TlAl2CSb (P4mm)

This crystal was modelled from TlAl2CP (P4mm; itself a randomly generated crystal) by replacing P by Sb.

How was it computed?
Structure relaxed by rev-vdW-DF2 in the program VASP.

Computing times, on virtual CPUs of a shared server
Method | k-points | One run
rev-vdW-DF2 (VASP) | 9×9×5 | not given
rSCAN (GPAW) | 9×9×5 | 3 min on 2 CPUs
One run is the wall time to compute the 5-atom cell from scratch, at fixed geometry with those k-points, plus any analysis of its bands, orbitals and charges, which differs between methods.

A machine-learned potential finds that this structure, once disturbed, distorts and gains at least 141 meV per atom. The density of states is a broadened average over interpolated bands, and can be 20% or more from the value at the Fermi level itself. The formation energy's elemental references include diamond-cubic C.

Where are the atoms?
The crystal is tetragonal (P4mm). Its primitive cell in extended XYZ format, in Å:
5
Lattice="3.7743 0 0 0 3.7743 0 0 0 7.9209" pbc="T T T"
C 1.887 1.887 2.552
Al 1.887 0 3.285
Al 0 1.887 3.285
Sb 0 0 5.351
Tl 1.887 1.887 7.843

What does the calculation predict?
Property | rev-vdW-DF2
Formation energy (eV/atom) | 0.286
Volume per atom (Å³) | 22.57
Density of states at E_F (states/eV per atom) | 0.42
Highest phonon at Γ (cm⁻¹) | 635

It has no band gap in rev-vdW-DF2, and the states at the Fermi level are mainly Tl p and Sb p.

What is known of its stability?
At 0 K, rev-vdW-DF2 finds no imaginary vibration at the zone centre. In rev-vdW-DF2 it is unstable against its elements.